Relaxed structures from a DFT study of C on Si's site near the interface of SiO2 on 4H-SiC(1-100)

They can include metastable forms and reference structures, such as a clean host or a free molecule. Learned potentials proposed many of the starting structures, and made any amorphous part.

A periodic cell (C81H4O69Si111, charge -2), relaxed in HSE06:
265
Lattice="12.3112 0 0 0 10.0772 0 -0.1149 0.7693 25.09" pbc="T T T"
Si 7.624 5.171 0.202
Si 4.526 5.287 0.196
C 7.766 7.078 0.204
C 1.488 7.192 0.25
C 4.609 7.202 0.163
H 3.038 10.041 0.189
Si 1.476 5.301 0.338
Si 10.741 5.152 0.381
C 10.741 7.044 0.38
Si 3.027 2.794 1.147
C 6.074 4.586 1.065
Si 3.057 7.772 1.147
Si 6.167 7.778 1.071
Si 6.094 2.7 1.163
Si 12.292 2.656 1.182
C 9.144 4.549 1.151
C 12.295 4.543 1.189
C 3.034 4.688 1.2
Si 9.211 7.763 1.216
Si 12.277 7.767 1.201
C 3.043 9.64 1.21
C 12.232 9.646 1.212
C 6.168 9.662 1.179
C 9.189 9.66 1.201
Si 9.181 2.704 1.254
Si 4.591 0.213 2.045
C 1.527 2.097 2.043
C 4.55 2.112 2.02
Si 1.499 0.204 2.062
Si 7.662 0.198 2.117
Si 10.72 0.194 2.12
C 7.629 2.095 2.087
C 10.739 2.088 2.087
Si 6.103 5.227 2.901
Si 9.168 5.22 2.943
C 3.05 7.149 2.925
C 6.146 7.126 2.86
C 12.277 7.11 2.949
Si 12.275 5.209 2.969
Si 3.041 5.26 2.973
C 9.2 7.116 2.958
Si 1.512 2.721 3.835
Si 4.567 2.726 3.823
C 1.501 4.609 3.844
C 4.582 4.615 3.823
C 7.632 4.604 3.824
C 10.715 4.599 3.826
Si 7.657 7.743 3.832
Si 1.505 7.758 3.834
Si 4.6 7.762 3.8
C 1.496 9.647 3.827
C 4.592 9.653 3.814
Si 7.643 2.716 3.856
Si 10.734 2.712 3.855
Si 10.739 7.739 3.853
C 7.662 9.632 3.861
C 10.729 9.629 3.865
Si 3.044 0.206 4.712
Si 6.117 0.2 4.731
Si 12.275 0.194 4.734
C 3.041 2.098 4.71
C 6.105 2.094 4.708
C 9.193 2.087 4.729
C 12.277 2.091 4.711
Si 9.196 0.189 4.756
Si 1.503 5.236 5.633
Si 4.563 5.237 5.626
Si 7.635 5.233 5.625
Si 10.717 5.231 5.615
C 1.495 7.134 5.595
C 4.591 7.137 5.572
C 7.656 7.126 5.596
C 10.73 7.122 5.613
Si 3.037 2.746 6.495
Si 6.114 2.723 6.492
Si 9.194 2.712 6.516
Si 12.269 2.718 6.492
C 3.027 4.624 6.507
C 6.099 4.606 6.509
C 9.184 4.601 6.5
C 12.251 4.605 6.484
Si 9.193 7.745 6.509
Si 12.269 7.748 6.506
Si 3.042 7.762 6.47
Si 6.122 7.751 6.491
C 6.121 9.643 6.489
C 9.201 9.636 6.513
C 12.271 9.637 6.495
C 3.042 9.654 6.471
C 1.489 2.087 7.346
C 4.583 2.109 7.35
C 7.652 2.084 7.369
C 10.744 2.091 7.392
Si 1.501 10.277 7.372
Si 4.581 10.285 7.37
Si 7.658 10.269 7.395
Si 10.743 10.27 7.404
C 6.134 7.122 8.243
C 3.033 7.157 8.219
Si 6.096 5.229 8.317
Si 9.182 5.224 8.304
Si 12.246 5.223 8.275
C 9.196 7.119 8.273
C 12.259 7.12 8.274
Si 3.045 5.283 8.403
Si 1.482 2.707 9.118
Si 4.608 2.751 9.126
C 1.448 4.576 9.115
Si 4.582 7.732 9.111
Si 1.505 7.754 9.136
C 1.492 9.642 9.139
C 4.593 9.621 9.115
Si 7.647 2.709 9.158
Si 10.747 2.713 9.189
C 4.567 4.638 9.223
C 7.648 4.591 9.153
C 10.721 4.602 9.2
Si 7.656 7.734 9.172
Si 10.722 7.741 9.185
C 7.669 9.625 9.153
C 10.751 9.632 9.17
C 3.051 2.049 9.887
C 6.111 2.071 10.012
C 9.198 2.059 10.008
Si 3.059 10.24 9.99
Si 6.116 10.253 10.024
Si 9.208 10.259 10.047
C -0.015 2.094 10.094
Si -0.028 10.274 10.075
C 3.959 5.459 10.438
C 4.521 6.901 10.788
Si 1.521 5.249 10.857
C 1.485 7.134 10.903
C 7.677 7.091 10.931
Si 7.635 5.176 10.955
Si 10.744 5.237 11.015
C 10.709 7.137 10.982
C 3.145 4.665 11.546
Si 3.1 2.758 11.558
Si 3.096 7.685 11.693
Si 9.219 2.653 11.783
Si 6.11 2.759 11.779
C 9.208 4.532 11.8
Si 6.105 7.593 11.816
Si -0.035 7.758 11.79
C 3.077 9.56 11.752
C 6.105 9.554 11.751
C 9.225 9.655 11.83
Si 0.008 2.763 11.903
C -0.016 4.648 11.89
Si 9.159 7.782 11.851
C -0.013 9.626 11.868
C 6.397 4.512 12.069
C 1.66 2.091 12.606
C 4.535 2.07 12.567
Si 1.591 10.244 12.638
Si 4.595 10.258 12.617
C 7.639 2.027 12.659
C 10.764 2.068 12.692
Si 7.629 10.251 12.653
Si 10.766 10.283 12.765
O 8.931 4.801 13.219
O 3.354 6.966 13.166
Si 3.138 5.351 13.28
O -0.047 7.095 13.294
O 6.367 7.403 13.473
O 8.964 7.5 13.482
Si 7.36 4.325 13.579
Si 0.172 5.495 13.551
H 10.669 2.462 13.711
O 2.14 2.524 13.916
O 7.479 2.696 13.949
O 1.688 5.242 14.016
H 4.594 9.812 14.028
Si 3.784 2.782 14.071
O 7.594 9.637 14.173
O 1.736 9.741 14.183
O 4.055 4.401 14.25
Si 7.643 8.015 14.304
O 10.839 9.83 14.352
O 11.545 5.083 14.812
O 6.895 5.009 14.969
O 4.189 2.099 15.461
Si 1.793 9.004 15.607
O 2.816 7.74 15.708
O 7.698 7.771 15.921
O 0.273 8.532 15.938
Si 11.221 9.415 15.862
Si 11.374 4.668 16.347
O 11.073 3.079 16.443
Si 6.166 5.137 16.381
O 5.107 6.381 16.376
O 9.997 8.684 16.593
O 2.324 10.09 16.706
O 11.55 0.604 16.803
Si 4.028 7.503 16.766
Si 4.216 2.836 16.886
O 5.503 3.775 16.956
O 10.097 5.392 17.019
O 4.664 9.002 17.047
O 2.974 3.851 17.119
O 0.447 4.916 17.202
Si 8.551 8.331 17.207
O 7.349 5.315 17.441
Si 11.733 2.022 17.464
O 0.965 2.409 17.741
Si 3.634 10.134 17.659
O 4.216 1.553 17.892
Si 1.555 3.914 17.857
Si 8.818 5.526 18.006
O 7.813 9.609 17.957
O 3.316 7.083 18.174
O 8.774 7.141 18.326
O 11.059 2.135 18.926
O 3.231 9.581 19.135
O 8.953 4.359 19.153
O 1.841 4.317 19.397
Si 3.365 8.006 19.503
Si 8.03 10.196 19.483
O 9.6 9.799 19.643
O 7.902 1.785 19.768
O 4.826 7.765 20.142
Si 8.577 3.251 20.303
O 2.1 7.62 20.413
O 11.716 8.174 20.352
Si 11.293 2.164 20.525
O 7.017 9.316 20.459
Si 10.688 9.381 20.753
Si 1.22 4.345 20.883
O 11.552 0.65 21.049
O 0.196 3.101 21.021
O 9.911 2.778 21.095
O 0.423 5.755 21.056
Si 0.645 7.362 21.055
Si 6.108 8.076 21.066
O 6.931 6.686 21.262
O 7.799 4.193 21.419
O 2.433 4.149 21.971
O 9.702 8.971 21.957
Si 7.805 5.651 22.169
O 9.241 6.433 22.352
O 5.476 8.371 22.518
O 0.665 7.915 22.559
Si 9.382 7.892 23.082
O 2.938 9.003 23.142
Si 2.738 4.52 23.52
Si 4.478 8.945 23.63
O 7.326 5.47 23.72
Si 1.409 8.805 23.664
O 0.75 10.308 23.702
O 4.086 5.431 23.772
O 4.979 10.505 23.754
O 7.647 0.91 23.886
O 10.486 0.878 23.919
O 1.453 5.432 23.926
O 8.007 8.238 23.916
H 10.668 5.51 24.058
O 10.654 8.112 24.062
Si 11.975 1.044 24.594
Si 6.174 1.128 24.586
Si 9.066 1.217 24.636
O 2.856 3.274 24.586
O -0.099 2.66 24.788
O 5.96 2.734 24.77
O 9.075 2.836 24.839

A periodic cell (C80H4O69Si112), relaxed in r2SCAN:
265
Lattice="12.3112 0 0 0 10.0772 0 -0.1149 0.7693 25.09" pbc="T T T"
C 4.59 7.188 0.143
Si 7.608 5.163 0.171
Si 4.516 5.276 0.165
C 7.746 7.068 0.187
C 1.471 7.175 0.222
H 3.021 10.023 0.16
Si 10.725 5.135 0.337
Si 1.461 5.284 0.294
C 10.725 7.027 0.368
C 6.06 4.573 1.04
Si 6.146 7.769 1.04
Si 12.273 2.643 1.142
Si 6.078 2.688 1.128
Si 3.011 2.776 1.109
C 9.13 4.535 1.118
Si 3.038 7.756 1.114
C 6.148 9.651 1.149
Si 9.161 2.691 1.216
C 12.278 4.527 1.152
C 3.018 4.67 1.168
Si 9.191 7.753 1.187
Si 12.261 7.753 1.171
C 3.024 9.624 1.184
C 9.169 9.648 1.169
C 12.211 9.631 1.18
Si 1.478 0.188 2.023
Si 4.574 0.197 2.01
C 1.508 2.079 2.011
C 4.533 2.096 1.994
Si 7.642 0.184 2.083
Si 10.699 0.179 2.083
C 7.611 2.08 2.063
C 10.72 2.074 2.059
C 6.126 7.11 2.84
Si 3.022 5.243 2.93
Si 6.089 5.211 2.863
Si 9.15 5.205 2.904
Si 12.25 5.192 2.925
C 3.031 7.132 2.903
C 9.174 7.101 2.938
C 12.255 7.094 2.925
Si 1.487 2.697 3.794
Si 4.549 2.703 3.788
Si 7.625 2.699 3.825
Si 10.711 2.695 3.821
C 1.479 4.586 3.806
C 4.563 4.593 3.791
C 7.616 4.588 3.797
C 10.694 4.583 3.8
Si 1.482 7.74 3.795
Si 4.582 7.745 3.77
Si 7.633 7.728 3.809
Si 10.714 7.724 3.82
C 1.474 9.628 3.802
C 4.573 9.633 3.793
C 7.64 9.616 3.841
C 10.705 9.614 3.841
Si 3.023 0.177 4.678
Si 6.098 0.179 4.707
Si 9.173 0.174 4.731
Si 12.251 0.177 4.7
C 3.019 2.07 4.68
C 6.086 2.074 4.692
C 9.171 2.072 4.715
C 12.254 2.073 4.688
Si 1.458 5.215 5.569
Si 4.561 5.217 5.569
Si 7.622 5.216 5.586
Si 10.69 5.216 5.58
C 1.468 7.111 5.567
C 4.57 7.115 5.563
C 7.627 7.109 5.594
C 10.7 7.107 5.59
C 3 4.577 6.43
Si 3.012 7.739 6.431
Si 3.01 2.687 6.452
Si 6.095 2.696 6.466
Si 9.172 2.696 6.494
Si 12.241 2.697 6.46
C 6.088 4.587 6.475
C 9.162 4.586 6.486
C 12.226 4.585 6.459
Si 6.097 7.737 6.489
Si 9.168 7.734 6.491
Si 12.237 7.734 6.465
C 3.017 9.625 6.459
C 6.102 9.621 6.484
C 9.176 9.623 6.504
C 12.246 9.621 6.473
C 1.461 2.068 7.333
C 4.557 2.064 7.333
Si 1.47 10.254 7.347
C 7.628 2.072 7.37
C 10.721 2.078 7.383
Si 4.56 10.241 7.351
Si 7.637 10.253 7.389
Si 10.72 10.256 7.384
Si 2.964 5.202 8.185
Si 12.206 5.214 8.236
C 2.979 7.101 8.19
C 12.219 7.106 8.238
Si 6.081 5.221 8.259
Si 9.158 5.218 8.276
C 6.099 7.111 8.294
C 9.167 7.112 8.268
Si 1.446 2.687 9.101
Si 4.554 2.697 9.092
C 1.426 4.575 9.095
C 4.505 4.6 9.076
Si 1.446 7.735 9.089
Si 4.505 7.694 9.104
C 1.465 9.62 9.123
C 4.561 9.585 9.135
Si 7.625 2.694 9.151
Si 10.723 2.704 9.173
C 7.606 4.586 9.152
C 10.695 4.595 9.192
Si 7.661 7.739 9.211
Si 10.702 7.735 9.166
C 7.648 9.624 9.169
C 10.731 9.625 9.161
C 3.01 2.035 9.89
C 6.071 2.074 10.019
C 9.178 2.063 10.012
Si 3.022 10.225 9.976
Si 9.202 10.262 10.049
C -0.043 2.089 10.097
Si 6.098 10.214 10.055
Si 12.261 10.263 10.069
Si 4.283 5.488 10.712
Si 1.392 5.206 10.867
Si 7.707 5.235 10.917
C 1.452 7.105 10.851
Si 10.733 5.239 11.004
C 7.835 7.132 10.983
C 10.752 7.133 10.966
Si 3.017 2.697 11.58
C 2.934 4.581 11.647
Si 3.023 7.676 11.646
C 3.071 9.542 11.732
Si 9.221 2.653 11.783
Si 6.051 2.768 11.783
C 9.209 4.521 11.794
C 5.572 5.892 11.773
Si -0.029 7.76 11.784
C 6.111 9.509 11.816
C 9.246 9.691 11.839
Si -0.022 2.739 11.925
C 12.25 4.633 11.923
Si 9.282 7.825 11.889
C -0.019 9.619 11.866
C 6.402 4.631 12.117
Si 6.358 7.533 12.056
C 1.615 2.034 12.64
C 4.495 2.077 12.573
C 7.604 2.095 12.633
Si 4.579 10.231 12.647
C 10.74 2.068 12.726
Si 1.57 10.203 12.662
Si 7.659 10.278 12.683
Si 10.778 10.284 12.808
O 3.229 6.987 13.122
O 8.94 4.868 13.216
Si 3.026 5.364 13.34
O -0.036 7.106 13.284
O 9.185 7.588 13.541
Si 0.118 5.51 13.6
H 10.66 2.482 13.74
Si 7.416 4.378 13.681
O 6.637 7.484 13.686
O 2.122 2.519 13.94
O 7.496 2.743 13.956
Si 3.766 2.797 14.098
O 1.619 5.264 14.136
H 4.544 9.813 14.063
O 4.043 4.429 14.209
O 1.759 9.7 14.185
O 7.773 9.753 14.23
Si 7.916 8.133 14.44
O 10.878 9.803 14.378
O 11.45 5.111 14.816
O 6.949 5.042 15.049
O 4.243 2.149 15.472
Si 1.846 8.991 15.63
O 2.901 7.751 15.693
Si 11.312 9.434 15.902
O 7.899 7.829 16.021
O 0.332 8.498 15.953
Si 11.37 4.716 16.378
O 5.169 6.426 16.407
O 11.077 3.128 16.482
Si 6.218 5.187 16.477
O 11.723 0.674 16.716
O 10.123 8.771 16.741
O 2.366 10.112 16.692
Si 4.083 7.543 16.799
Si 4.249 2.886 16.913
O 5.555 3.807 16.999
O 3.016 3.928 17.068
O 10.114 5.466 17.054
O 4.705 9.048 17.078
O 0.481 4.987 17.155
Si 8.678 8.393 17.352
Si 11.796 2.062 17.463
O 7.392 5.401 17.53
O 1.019 2.49 17.732
Si 3.653 10.17 17.687
Si 1.599 3.999 17.827
O 4.214 1.602 17.91
O 7.841 9.649 18.008
Si 8.874 5.58 18.095
O 3.331 7.115 18.179
O 8.866 7.188 18.456
O 11.104 2.086 18.916
O 3.221 9.608 19.149
O 9.027 4.375 19.19
O 1.895 4.401 19.362
Si 3.373 8.03 19.521
Si 8.059 10.232 19.538
O 9.638 9.838 19.649
O 7.929 1.813 19.802
O 4.849 7.807 20.134
Si 8.631 3.258 20.334
O 11.725 8.166 20.314
O 2.115 7.616 20.426
Si 11.346 2.145 20.518
O 7.051 9.338 20.505
Si 1.254 4.358 20.843
Si 10.723 9.383 20.75
O 0.265 3.086 20.959
O 0.419 5.743 21.036
Si 0.642 7.35 21.034
O 9.974 2.771 21.104
Si 6.133 8.082 21.07
O 11.607 10.714 21.064
O 6.951 6.683 21.228
O 7.831 4.184 21.435
O 2.468 4.151 21.927
O 9.716 8.976 21.939
Si 7.816 5.654 22.152
O 9.254 6.431 22.343
O 0.627 7.898 22.543
O 5.495 8.334 22.531
Si 9.388 7.896 23.059
O 2.926 8.961 23.103
Si 2.744 4.505 23.479
Si 1.394 8.787 23.631
Si 4.463 8.922 23.603
O 4.091 5.417 23.745
O 7.307 5.47 23.695
O 0.752 10.299 23.677
O 4.944 10.491 23.727
O 7.623 0.893 23.845
O 10.469 0.862 23.879
O 1.449 5.411 23.886
O 8.006 8.244 23.889
H 10.66 5.488 24.017
O 10.661 8.123 24.044
Si 6.15 1.114 24.544
Si 11.96 1.028 24.551
Si 9.046 1.199 24.59
O 2.85 3.254 24.552
O 5.941 2.724 24.737
O 12.194 2.648 24.751
O 9.052 2.821 24.803
